Relaxed structures from a DFT study of these cases:
- tetrakis(dimethylamido)hafnium adsorbed on a full inhibitor layer of butylamine (bound by BuNH2 → C4H10N* + ½ H2; 6.1 per nm²) on bare Cu(111)
- the reaction [C4H10N]* + Hf(NMe2)4 → NMe2* + [C4H10N]Hf(NMe2)3 (Hf(NMe2)4 = tetrakis(dimethylamido)hafnium) at a full inhibitor layer of butylamine (bound by BuNH2 → C4H10N* + ½ H2; 6.1 per nm²) on bare Cu(111)
- the reaction Hf(NMe2)4 → Hf(NMe2)3* + NMe2* (Hf(NMe2)4 = tetrakis(dimethylamido)hafnium) at a full inhibitor layer of butylamine (bound by BuNH2 → C4H10N* + ½ H2; 6.1 per nm²) on bare Cu(111)
- the reaction Hf(NMe2)4 → C8H23HfN4* + H* (by C-H scission; Hf(NMe2)4 = tetrakis(dimethylamido)hafnium) at a full inhibitor layer of butylamine (bound by BuNH2 → C4H10N* + ½ H2; 6.1 per nm²) on bare Cu(111)
- tetrakis(dimethylamido)hafnium adsorbed on a full inhibitor layer of butylamine (bound by BuNH2 → C4H10N* + ½ H2; 6.1 per nm²), less one molecule per cell, on bare Cu(111)
- the reaction [C4H10N]* + Hf(NMe2)4 → NMe2* + [C4H10N]Hf(NMe2)3 (Hf(NMe2)4 = tetrakis(dimethylamido)hafnium) at a full inhibitor layer of butylamine (bound by BuNH2 → C4H10N* + ½ H2; 6.1 per nm²), less one molecule per cell, on bare Cu(111)
- the reaction Hf(NMe2)4 → C8H23HfN4* + H* (by C-H scission; Hf(NMe2)4 = tetrakis(dimethylamido)hafnium) at a full inhibitor layer of butylamine (bound by BuNH2 → C4H10N* + ½ H2; 6.1 per nm²), less one molecule per cell, on bare Cu(111)
- the reaction Hf(NMe2)4 → Hf(NMe2)3* + NMe2* (Hf(NMe2)4 = tetrakis(dimethylamido)hafnium) at a full inhibitor layer of butylamine (bound by BuNH2 → C4H10N* + ½ H2; 6.1 per nm²), less one molecule per cell, on bare Cu(111)

They can include metastable forms and reference structures, such as a clean host or a free molecule. Learned potentials proposed many of the starting structures, and made any amorphous part.

A slab (C44Cu108H114HfN13), relaxed in r2SCAN+rVV10 with the first 54 atoms held:
280
Lattice="13.0813 0 0 -6.5407 11.3288 0 0 0 32.5" pbc="T T F"
Cu 2.907 0 6
Cu 7.267 0 6
Cu 11.628 0 6
Cu 0.727 1.259 6
Cu 5.087 1.259 6
Cu 9.448 1.259 6
Cu -1.454 2.518 6
Cu 2.907 2.518 6
Cu 7.267 2.518 6
Cu 0.727 3.776 6
Cu 5.087 3.776 6
Cu 9.448 3.776 6
Cu -1.454 5.035 6
Cu 2.907 5.035 6
Cu 7.267 5.035 6
Cu -3.634 6.294 6
Cu 0.727 6.294 6
Cu 5.087 6.294 6
Cu -1.454 7.553 6
Cu 2.907 7.553 6
Cu 7.267 7.553 6
Cu -3.634 8.811 6
Cu 0.727 8.811 6
Cu 5.087 8.811 6
Cu -5.814 10.07 6
Cu -1.453 10.07 6
Cu 2.907 10.07 6
Cu 1.454 0 8.056
Cu 5.814 0 8.056
Cu 10.174 0 8.056
Cu -0.727 1.259 8.056
Cu 3.634 1.259 8.056
Cu 7.994 1.259 8.056
Cu 1.454 2.518 8.056
Cu 5.814 2.518 8.056
Cu 10.174 2.518 8.056
Cu -0.727 3.776 8.056
Cu 3.634 3.776 8.056
Cu 7.994 3.776 8.056
Cu -2.907 5.035 8.056
Cu 1.454 5.035 8.056
Cu 5.814 5.035 8.056
Cu -0.727 6.294 8.056
Cu 3.634 6.294 8.056
Cu 7.994 6.294 8.056
Cu -2.907 7.553 8.056
Cu 1.454 7.553 8.056
Cu 5.814 7.553 8.056
Cu -5.087 8.811 8.056
Cu -0.727 8.811 8.056
Cu 3.634 8.811 8.056
Cu -2.907 10.07 8.056
Cu 1.454 10.07 8.056
Cu 5.814 10.07 8.056
Cu 4.331 0.02 10.121
Cu 8.693 0.02 10.119
Cu 13.054 0.019 10.12
Cu 2.167 1.234 10.076
Cu 6.527 1.236 10.074
Cu 10.888 1.236 10.075
Cu 0.032 2.502 10.121
Cu 4.391 2.503 10.119
Cu 8.753 2.503 10.121
Cu 2.152 3.795 10.12
Cu 6.511 3.797 10.122
Cu 10.873 3.796 10.121
Cu -0.013 5.011 10.076
Cu 4.346 5.011 10.076
Cu 8.707 5.012 10.076
Cu -2.148 6.279 10.121
Cu 2.212 6.279 10.121
Cu 6.572 6.279 10.121
Cu -0.028 7.572 10.12
Cu 4.332 7.572 10.12
Cu 8.692 7.573 10.123
Cu -2.194 8.788 10.075
Cu 2.167 8.788 10.075
Cu 6.527 8.787 10.075
Cu -4.329 10.055 10.121
Cu 0.031 10.055 10.12
Cu 4.392 10.056 10.12
Cu 2.898 2.503 11.995
Cu 7.261 2.507 11.995
Cu 11.621 2.506 11.995
Cu 0.72 6.282 11.995
Cu 5.079 6.279 11.995
Cu 9.441 6.283 11.996
Cu -1.461 10.058 11.995
Cu 2.9 10.058 11.994
Cu 7.26 10.055 11.995
Cu 2.919 0.011 12.244
Cu 7.284 0.015 12.232
Cu 11.646 0.016 12.235
Cu 0.733 1.28 12.241
Cu 5.089 1.277 12.232
Cu 9.453 1.279 12.238
Cu 0.742 3.79 12.24
Cu 5.101 3.79 12.241
Cu 9.463 3.792 12.238
Cu -1.447 5.055 12.241
Cu 2.911 5.054 12.238
Cu 7.272 5.056 12.241
Cu -1.436 7.568 12.236
Cu 2.921 7.565 12.239
Cu 7.281 7.567 12.242
Cu -3.629 8.83 12.242
Cu 0.734 8.833 12.239
Cu 5.09 8.832 12.235
N 1.773 0.561 13.784
N 6.155 0.591 13.768
N 10.514 0.579 13.776
N 3.953 4.336 13.78
N -0.389 4.355 13.783
N 8.341 4.374 13.782
N -2.558 8.145 13.78
N 1.789 8.131 13.781
N 6.131 8.117 13.778
H -0.852 3.545 14.18
H 3.479 3.526 14.166
H 7.878 3.569 14.188
H -3.015 7.336 14.185
H 1.317 7.326 14.178
H 5.656 7.308 14.163
H -5.251 11.085 14.168
H -0.843 11.114 14.18
H 3.519 11.093 14.173
H 7.726 1.563 14.808
H 6.185 2.44 14.804
H 10.571 2.422 14.818
H 1.181 5.306 14.844
H 9.924 5.314 14.834
H 8.399 6.218 14.827
H -0.974 9.081 14.836
H 3.364 9.075 14.841
H -2.497 9.987 14.824
C 2.246 1.367 14.922
C 6.633 1.435 14.874
C 10.986 1.404 14.9
H 3.337 1.509 14.853
H 12.084 1.5 14.87
H 1.789 2.369 14.894
C 0.088 5.179 14.906
C 4.415 5.15 14.915
C 8.829 5.205 14.895
H 5.509 5.28 14.866
H -0.358 6.186 14.852
H 3.971 6.157 14.866
C 6.59 8.933 14.914
C -2.069 8.974 14.893
C 2.27 8.952 14.904
H 7.68 9.079 14.857
H 6.129 9.934 14.875
H 1.83 9.961 14.851
C 1.911 0.697 16.246
H 9.475 0.697 16.235
C 6.282 0.823 16.219
C 10.569 0.8 16.23
C -0.269 4.545 16.241
C 4.047 4.501 16.24
C 8.46 4.592 16.236
C 1.913 8.32 16.24
C 6.241 8.27 16.237
C -2.443 8.364 16.234
H 0.824 0.544 16.294
H 5.194 0.676 16.26
H 0.169 3.538 16.278
H 4.481 3.493 16.266
H 8.871 3.575 16.276
H -1.357 4.404 16.278
H 2.957 4.362 16.271
H 7.368 4.48 16.278
H -2.038 7.343 16.276
H 2.343 7.31 16.273
H 6.701 7.272 16.256
H 5.156 8.104 16.269
H 0.824 8.187 16.282
H -3.536 8.258 16.276
H -4.182 11.022 16.25
H 0.186 11.149 16.274
H 4.428 11.107 16.289
H 3.45 1.64 17.417
C 6.729 1.645 17.419
H 7.812 1.801 17.371
H 6.283 2.645 17.363
H 10.651 2.62 17.376
H 5.58 5.432 17.427
C 8.936 5.38 17.448
H -3.055 5.488 17.408
H 1.266 5.493 17.414
H -0.262 6.341 17.426
H 4.055 6.283 17.447
H 8.536 6.399 17.4
H -5.33 9.239 17.422
C -1.963 9.15 17.446
H 3.465 9.231 17.417
H -0.872 9.255 17.405
H 1.964 10.125 17.41
H -2.36 10.17 17.399
C 2.37 1.465 17.478
C 11.009 1.587 17.456
H 12.104 1.653 17.475
H 1.908 2.459 17.479
C 0.182 5.339 17.459
C 4.496 5.28 17.469
C 2.376 9.11 17.456
C 6.673 9.05 17.47
H 6.198 10.039 17.463
C 6.359 0.993 18.742
H 6.82 0.004 18.838
C 2.041 0.745 18.78
H 5.277 0.853 18.82
H 9.413 0.941 18.778
C 10.506 0.97 18.754
H 4.585 3.594 18.834
H 0.276 3.667 18.838
C 4.128 4.586 18.775
H 7.447 4.637 18.845
C -0.183 4.658 18.772
C 8.535 4.733 18.767
H 6.809 7.344 18.807
C 6.337 8.33 18.77
H -3.455 8.409 18.838
C -2.367 8.503 18.764
C 1.981 8.458 18.774
H -4.01 11.096 18.826
H 0.964 0.574 18.876
H 8.957 3.727 18.857
H 3.045 4.45 18.859
H -1.265 4.521 18.86
H -1.947 7.497 18.856
H 2.408 7.454 18.861
H 5.258 8.18 18.87
H 0.895 8.357 18.854
H 4.319 11.269 18.86
H 10.847 1.53 19.627
H 6.679 1.594 19.596
H 0.153 5.239 19.634
H 4.462 5.159 19.643
H 8.88 5.318 19.623
H 6.677 8.897 19.638
H 2.326 9.043 19.63
H -2.024 9.089 19.62
H 2.364 1.315 19.655
H 5.913 11.016 20.526
H 0.149 2.093 20.714
H 4.351 2.066 20.869
H -1.224 11.043 20.947
H -4.266 9.429 21.162
C 5.974 10.99 21.624
H 7.924 8.012 21.729
C 0.194 1.921 21.801
H -3.382 8.049 21.819
C 4.159 1.937 21.945
C -4.292 8.656 21.946
H 6.164 9.957 21.925
C -1.477 11.048 22.017
H 4.981 11.274 22.005
N 0.467 0.539 22.127
H -0.769 2.253 22.222
H 0.968 2.581 22.207
H 3.297 2.564 22.199
N 3.917 0.556 22.301
H -1.67 10.017 22.322
H 5.028 2.348 22.482
H 5.959 0.065 22.556
Hf -4.391 11.276 23.125
N -4.371 9.259 23.262
H 7.802 7.617 24.233
H -3.512 7.644 24.318
C -4.408 8.283 24.323
N 2.051 0.782 24.978
H -0.044 0.915 25.024
H 4.133 0.864 25.25
H -4.463 8.782 25.291
C 0.821 1.159 25.645
C 3.211 1.13 25.774
H 0.791 2.239 25.857
H 3.246 2.209 25.99
H 0.707 0.638 26.606
H 3.209 0.607 26.742

A slab (C44Cu108H114HfN13), relaxed in r2SCAN+rVV10 with the first 54 atoms held:
280
Lattice="13.0813 0 0 -6.5407 11.3288 0 0 0 32.5" pbc="T T F"
Cu 2.907 0 6
Cu 7.267 0 6
Cu 11.628 0 6
Cu 0.727 1.259 6
Cu 5.087 1.259 6
Cu 9.448 1.259 6
Cu -1.454 2.518 6
Cu 2.907 2.518 6
Cu 7.267 2.518 6
Cu 0.727 3.776 6
Cu 5.087 3.776 6
Cu 9.448 3.776 6
Cu -1.454 5.035 6
Cu 2.907 5.035 6
Cu 7.267 5.035 6
Cu -3.634 6.294 6
Cu 0.727 6.294 6
Cu 5.087 6.294 6
Cu -1.454 7.553 6
Cu 2.907 7.553 6
Cu 7.267 7.553 6
Cu -3.634 8.811 6
Cu 0.727 8.811 6
Cu 5.087 8.811 6
Cu -5.814 10.07 6
Cu -1.453 10.07 6
Cu 2.907 10.07 6
Cu 1.454 0 8.056
Cu 5.814 0 8.056
Cu 10.174 0 8.056
Cu -0.727 1.259 8.056
Cu 3.634 1.259 8.056
Cu 7.994 1.259 8.056
Cu 1.454 2.518 8.056
Cu 5.814 2.518 8.056
Cu 10.174 2.518 8.056
Cu -0.727 3.776 8.056
Cu 3.634 3.776 8.056
Cu 7.994 3.776 8.056
Cu -2.907 5.035 8.056
Cu 1.454 5.035 8.056
Cu 5.814 5.035 8.056
Cu -0.727 6.294 8.056
Cu 3.634 6.294 8.056
Cu 7.994 6.294 8.056
Cu -2.907 7.553 8.056
Cu 1.454 7.553 8.056
Cu 5.814 7.553 8.056
Cu -5.087 8.811 8.056
Cu -0.727 8.811 8.056
Cu 3.634 8.811 8.056
Cu -2.907 10.07 8.056
Cu 1.454 10.07 8.056
Cu 5.814 10.07 8.056
Cu 4.333 0.02 10.119
Cu 8.694 0.02 10.119
Cu 13.053 0.02 10.119
Cu 2.167 1.235 10.072
Cu 6.529 1.237 10.073
Cu 10.889 1.235 10.074
Cu 0.032 2.503 10.12
Cu 4.392 2.503 10.119
Cu 8.754 2.503 10.121
Cu 2.151 3.796 10.121
Cu 6.512 3.797 10.122
Cu 10.873 3.796 10.12
Cu -0.013 5.011 10.074
Cu 4.346 5.011 10.074
Cu 8.708 5.012 10.074
Cu -2.148 6.279 10.119
Cu 2.213 6.279 10.121
Cu 6.572 6.278 10.119
Cu -0.027 7.572 10.119
Cu 4.332 7.571 10.12
Cu 8.693 7.573 10.12
Cu -2.193 8.788 10.073
Cu 2.168 8.787 10.073
Cu 6.527 8.787 10.073
Cu -4.329 10.055 10.118
Cu 0.033 10.056 10.119
Cu 4.393 10.055 10.12
Cu 2.899 2.503 11.992
Cu 7.263 2.506 11.994
Cu 11.62 2.504 11.993
Cu 0.72 6.279 11.993
Cu 5.079 6.277 11.993
Cu 9.442 6.281 11.993
Cu -1.458 10.058 11.991
Cu 2.9 10.056 11.992
Cu 7.26 10.054 11.99
Cu 2.923 0.011 12.234
Cu 7.284 0.014 12.237
Cu 11.644 0.011 12.241
Cu 0.731 1.278 12.237
Cu 5.093 1.278 12.237
Cu 9.454 1.279 12.24
Cu 0.74 3.788 12.245
Cu 5.102 3.789 12.242
Cu 9.463 3.791 12.243
Cu -1.448 5.054 12.24
Cu 2.91 5.051 12.244
Cu 7.273 5.054 12.243
Cu -1.437 7.565 12.236
Cu 2.92 7.562 12.243
Cu 7.283 7.565 12.237
Cu -3.628 8.83 12.24
Cu 0.733 8.831 12.236
Cu 5.09 8.826 12.24
N 1.786 0.569 13.772
N 6.158 0.595 13.777
N 10.51 0.577 13.782
N 3.962 4.34 13.784
N -0.397 4.351 13.785
N 8.34 4.375 13.787
N -2.56 8.146 13.779
N 1.782 8.128 13.781
N 6.139 8.11 13.778
H -0.873 3.547 14.179
H 3.494 3.528 14.171
H 7.878 3.57 14.193
H -3.023 7.342 14.186
H 1.304 7.325 14.175
H 5.68 7.296 14.171
H -5.228 11.089 14.16
H -0.845 11.119 14.185
H 3.496 11.099 14.174
H 3.357 1.511 14.837
H 7.736 1.551 14.822
H 6.203 2.441 14.819
H 1.164 5.318 14.841
H 9.917 5.329 14.836
H 8.385 6.221 14.828
H -0.969 9.081 14.823
H 3.34 9.102 14.835
H 6.183 9.947 14.831
H -2.491 9.99 14.82
C 2.266 1.377 14.904
C 6.642 1.432 14.887
C 10.982 1.396 14.909
H 12.075 1.525 14.853
H 1.814 2.382 14.873
H 10.536 2.403 14.858
C 0.073 5.177 14.908
C 4.434 5.152 14.918
C 8.822 5.212 14.898
H 5.529 5.269 14.869
H -0.385 6.178 14.862
H 4 6.164 14.865
C 6.61 8.933 14.901
C -2.064 8.976 14.888
C 2.25 8.954 14.905
H 7.706 9.043 14.858
H 1.787 9.953 14.861
C 1.921 0.71 16.226
C 6.284 0.82 16.231
C 10.618 0.756 16.24
C -0.267 4.534 16.245
C 4.058 4.513 16.246
C 8.46 4.601 16.243
C 1.916 8.305 16.239
C 6.222 8.322 16.239
C -2.43 8.369 16.233
H -4.18 11.031 16.229
H 0.833 0.566 16.267
H 9.529 0.61 16.267
H 5.193 0.698 16.278
H 0.191 3.536 16.279
H 4.48 3.499 16.277
H 8.886 3.59 16.291
H -1.353 4.372 16.287
H 2.966 4.388 16.277
H 7.37 4.475 16.284
H -2.03 7.346 16.272
H 2.386 7.313 16.272
H 6.64 7.307 16.295
H 0.833 8.129 16.278
H 5.13 8.203 16.267
H -3.523 8.27 16.286
H 0.164 11.135 16.275
H 4.518 11.079 16.273
H 3.457 1.634 17.417
C 6.76 1.62 17.436
H 7.848 1.744 17.382
H 6.342 2.632 17.39
H 10.624 2.553 17.419
H 5.603 5.413 17.442
H -3.069 5.533 17.406
H 1.255 5.511 17.411
H -0.288 6.332 17.427
H 4.101 6.305 17.438
H 8.504 6.416 17.4
C 6.681 9.132 17.443
C -1.93 9.154 17.438
H -0.839 9.241 17.389
H -5.311 9.254 17.404
H 3.423 9.29 17.418
H 1.878 10.105 17.414
H 6.269 10.145 17.375
H -2.313 10.179 17.389
C 2.376 1.463 17.467
C 11.051 1.545 17.468
H -0.942 1.682 17.452
H 1.918 2.459 17.479
C 0.174 5.338 17.461
C 4.514 5.29 17.474
C 8.925 5.405 17.451
C 2.342 9.113 17.458
H 0.954 0.54 18.825
C 2.031 0.722 18.752
H 9.552 0.727 18.81
C 10.635 0.877 18.773
C 6.383 0.972 18.761
H 0.3 3.672 18.846
H 3.024 4.51 18.847
C 4.111 4.619 18.781
C -0.174 4.656 18.778
C 8.541 4.756 18.775
C 1.981 8.437 18.774
C -2.335 8.52 18.762
C 6.287 8.513 18.776
H -4.016 11.075 18.788
H 0.265 11.295 18.846
H 5.297 0.879 18.86
H 4.544 3.617 18.86
H 8.98 3.758 18.867
H -1.254 4.504 18.871
H 7.456 4.644 18.86
H -1.942 7.502 18.851
H 2.459 7.457 18.858
H 6.719 7.514 18.892
H 0.901 8.281 18.854
H 5.201 8.411 18.861
H -3.424 8.458 18.854
H 4.565 11.223 18.881
H 2.329 1.282 19.641
H 10.919 1.479 19.638
H 6.745 1.559 19.609
H 0.157 5.245 19.637
H 4.443 5.195 19.648
H 8.883 5.352 19.626
H 2.297 9.037 19.631
H -1.963 9.098 19.612
H 6.634 9.127 19.611
H 0.054 1.871 20.572
H 3.896 0.036 20.989
H 8.241 7.966 21.008
H 2.129 3.092 21.068
H -1.153 10.573 21.518
H 5.239 1.009 21.604
C 0.004 1.576 21.631
C 4.691 0.066 21.747
H 12.588 0.602 21.674
H -3.361 8.559 21.782
H 6.007 8.869 21.883
C -4.406 8.297 21.963
H -0.642 2.309 22.14
C 2.012 2.779 22.119
N 1.319 1.513 22.229
N -5.122 9.424 22.518
H 3.012 2.714 22.559
H 1.47 3.588 22.633
H 8.657 7.43 22.643
C 6.573 9.108 22.796
N -2.401 11.285 23.082
Hf -4.425 11.221 23.187
H 6.07 9.952 23.283
H 6.481 8.244 23.474
H -0.674 10.476 23.99
H 5.754 0.912 24.057
C -1.379 11.314 24.101
H -1.832 11.248 25.092
N 1.619 0.039 25.152
H 1.265 2.106 25.183
H -4.702 9.3 25.455
C 1.235 1.244 25.854
C -4.974 10.203 26.01
H 0.215 1.17 26.261
H 7.1 10.049 26.428
H 1.907 1.45 26.701
H -4.281 10.294 26.861

A slab (C40Cu108H104HfN12), relaxed in r2SCAN+rVV10 with the first 54 atoms held:
265
Lattice="13.0813 0 0 -6.5407 11.3288 0 0 0 32.5" pbc="T T F"
Cu 2.907 0 6
Cu 7.267 0 6
Cu 11.628 0 6
Cu 0.727 1.259 6
Cu 5.087 1.259 6
Cu 9.448 1.259 6
Cu -1.454 2.518 6
Cu 2.907 2.518 6
Cu 7.267 2.518 6
Cu 0.727 3.776 6
Cu 5.087 3.776 6
Cu 9.448 3.776 6
Cu -1.454 5.035 6
Cu 2.907 5.035 6
Cu 7.267 5.035 6
Cu -3.634 6.294 6
Cu 0.727 6.294 6
Cu 5.087 6.294 6
Cu -1.454 7.553 6
Cu 2.907 7.553 6
Cu 7.267 7.553 6
Cu -3.634 8.811 6
Cu 0.727 8.811 6
Cu 5.087 8.811 6
Cu -5.814 10.07 6
Cu -1.453 10.07 6
Cu 2.907 10.07 6
Cu 1.454 0 8.056
Cu 5.814 0 8.056
Cu 10.174 0 8.056
Cu -0.727 1.259 8.056
Cu 3.634 1.259 8.056
Cu 7.994 1.259 8.056
Cu 1.454 2.518 8.056
Cu 5.814 2.518 8.056
Cu 10.174 2.518 8.056
Cu -0.727 3.776 8.056
Cu 3.634 3.776 8.056
Cu 7.994 3.776 8.056
Cu -2.907 5.035 8.056
Cu 1.454 5.035 8.056
Cu 5.814 5.035 8.056
Cu -0.727 6.294 8.056
Cu 3.634 6.294 8.056
Cu 7.994 6.294 8.056
Cu -2.907 7.553 8.056
Cu 1.454 7.553 8.056
Cu 5.814 7.553 8.056
Cu -5.087 8.811 8.056
Cu -0.727 8.811 8.056
Cu 3.634 8.811 8.056
Cu -2.907 10.07 8.056
Cu 1.454 10.07 8.056
Cu 5.814 10.07 8.056
Cu 4.327 0.02 10.125
Cu 8.698 0.009 10.142
Cu 13.047 0.022 10.124
Cu 2.164 1.237 10.078
Cu 6.532 1.233 10.083
Cu 10.888 1.237 10.081
Cu 0.03 2.51 10.124
Cu 4.394 2.501 10.122
Cu 8.756 2.499 10.122
Cu 2.154 3.791 10.122
Cu 6.516 3.792 10.122
Cu 10.88 3.799 10.121
Cu -0.004 5.026 10.1
Cu 4.347 5.008 10.079
Cu 8.709 5.011 10.075
Cu -2.154 6.28 10.119
Cu 2.199 6.262 10.113
Cu 6.573 6.276 10.121
Cu -0.035 7.553 10.111
Cu 4.359 7.563 10.08
Cu 8.69 7.574 10.12
Cu -2.196 8.789 10.078
Cu 2.175 8.801 10.055
Cu 6.522 8.791 10.081
Cu -4.336 10.057 10.121
Cu 0.01 10.075 10.082
Cu 4.379 10.057 10.142
Cu 2.9 2.51 11.998
Cu 7.266 2.494 11.999
Cu 11.622 2.509 12.004
Cu 5.077 6.284 11.995
Cu 9.447 6.288 11.994
Cu -1.455 10.061 11.998
Cu 7.245 10.054 11.998
Cu 0.764 6.359 12.077
Cu 2.906 7.565 12.108
Cu 0.74 8.817 12.109
Cu 2.865 9.998 12.065
Cu 2.915 0.017 12.236
Cu 11.629 0.005 12.244
Cu 0.724 1.286 12.24
Cu 5.095 1.274 12.242
Cu 9.45 1.262 12.239
Cu 0.749 3.81 12.238
Cu 5.107 3.791 12.241
Cu 9.473 3.789 12.232
Cu -1.433 5.075 12.227
Cu 7.278 5.054 12.233
Cu -1.42 7.585 12.248
Cu 7.276 7.564 12.237
Cu -3.634 8.835 12.235
Cu 2.914 5.074 12.253
Cu 5.066 8.814 12.256
Cu 0.737 11.31 12.264
N 10.472 0.523 13.785
N 1.777 0.569 13.775
N 6.144 0.597 13.792
N 3.967 4.334 13.78
N -0.36 4.422 13.77
N 8.347 4.376 13.767
N 6.147 8.106 13.779
N -2.576 8.153 13.773
H 3.497 3.523 14.168
H -0.838 3.631 14.189
H 7.878 3.577 14.179
H -3.019 7.334 14.173
H 5.656 7.312 14.176
H 3.461 11.043 14.187
H -5.238 11.09 14.164
H -0.854 11.126 14.214
H 12.036 1.508 14.822
H 7.736 1.593 14.771
H 6.178 2.437 14.842
H 10.493 2.373 14.82
H 9.943 5.3 14.816
H 1.192 5.473 14.764
H 8.43 6.225 14.799
H -0.375 6.272 14.819
H 7.694 9.1 14.823
H -2.501 10 14.805
C 2.256 1.378 14.909
C 6.65 1.441 14.885
C 10.945 1.369 14.894
H 3.351 1.487 14.859
H 1.828 2.392 14.856
C 4.415 5.159 14.915
C 8.846 5.208 14.876
C 0.113 5.287 14.869
H 5.506 5.306 14.864
H 3.953 6.158 14.867
C 6.608 8.935 14.904
C -2.097 8.979 14.895
H -0.999 9.06 14.87
H 6.128 9.926 14.872
C 1.875 0.739 16.235
C 6.377 0.82 16.246
H 8.84 3.576 16.249
C 4.06 4.507 16.242
C -0.178 4.641 16.212
C 8.466 4.608 16.218
H 6.783 7.28 16.246
H -3.618 8.309 16.24
C 6.299 8.267 16.234
C -2.523 8.386 16.227
H 0.783 0.62 16.265
H 5.298 0.627 16.33
H 9.523 0.613 16.311
C 10.609 0.776 16.253
H 4.513 3.507 16.271
H 0.328 3.666 16.253
H -1.254 4.424 16.264
H 2.973 4.351 16.273
H 7.371 4.535 16.271
H -2.145 7.356 16.282
H 5.219 8.079 16.289
H -4.249 11.052 16.26
H 4.531 11.111 16.331
H 0.329 11.168 16.293
H -0.943 1.83 17.339
H 7.9 1.889 17.322
H 10.589 2.637 17.324
H 3.429 1.61 17.444
C 6.828 1.684 17.415
C 11.059 1.651 17.416
H 1.944 2.531 17.42
H 6.333 2.659 17.356
H -3.002 5.429 17.377
C 8.986 5.371 17.427
C 0.217 5.474 17.423
H 5.571 5.499 17.408
H 1.295 5.679 17.396
H 8.633 6.407 17.383
H -0.277 6.451 17.361
C -2.048 9.164 17.445
H -5.283 9.325 17.356
H -0.955 9.251 17.412
H -2.431 10.19 17.396
C 2.337 1.509 17.464
C 4.495 5.301 17.466
H 4.01 6.284 17.454
C 6.739 9.063 17.454
H 6.202 10.019 17.48
H 2.574 8.194 17.644
H 2.177 9.912 17.768
C 2.744 9.099 18.249
H 3.802 9.353 18.191
C 8.566 4.741 18.749
C -0.153 4.786 18.732
H 0.815 0.764 18.822
C 1.905 0.852 18.769
C 6.556 1.05 18.77
C 10.735 1.059 18.781
H 4.668 3.614 18.824
H 8.946 3.719 18.838
H 0.37 3.83 18.835
H -1.226 4.575 18.771
C 4.177 4.59 18.775
H 7.476 4.692 18.833
H 7.114 7.394 18.791
C 6.523 8.314 18.761
H -3.566 8.423 18.809
C -2.477 8.519 18.756
H 7.125 0.123 18.886
H 11.247 0.104 18.929
H 5.496 0.803 18.89
H 9.662 0.874 18.889
H 3.101 4.419 18.879
H -2.056 7.514 18.857
H 5.476 8.032 18.896
H -4.223 11.171 18.858
H 0.704 7.627 19.166
H 0.276 9.34 19.331
H 2.236 1.427 19.636
H 6.841 1.715 19.588
H 11.045 1.727 19.588
H 4.505 5.175 19.637
H 8.941 5.312 19.601
H 0.097 5.396 19.602
N 2.34 8.905 19.62
H 6.809 8.926 19.618
H -2.155 9.105 19.62
C 0.933 8.55 19.717
H 2.15 6.078 20.604
H 0.636 8.374 20.765
H 6.347 10.765 21.113
H 0.515 10.858 21.252
H 11.266 0.018 21.522
Hf 3.023 8.935 21.532
C 2.22 5.911 21.681
H 6.905 8.352 21.73
H 2.886 5.048 21.836
N 5.005 9.288 21.845
C 5.511 10.646 21.82
H 1.223 5.618 22.048
H 7.638 0.907 22.194
C 0.886 11.155 22.235
N 2.718 7.092 22.347
C 5.995 8.359 22.347
H 5.592 7.344 22.361
N 2.061 10.395 22.597
H 5.876 10.96 22.811
H 0.069 11.015 22.959
H 6.308 8.618 23.371
C 2.855 6.888 23.774
C 2.551 10.777 23.906
H 9.324 0.523 23.951
H 3.561 6.074 23.999
H 1.896 6.633 24.249
H 3.47 10.237 24.153
H 3.235 7.791 24.262
H 1.815 10.57 24.698
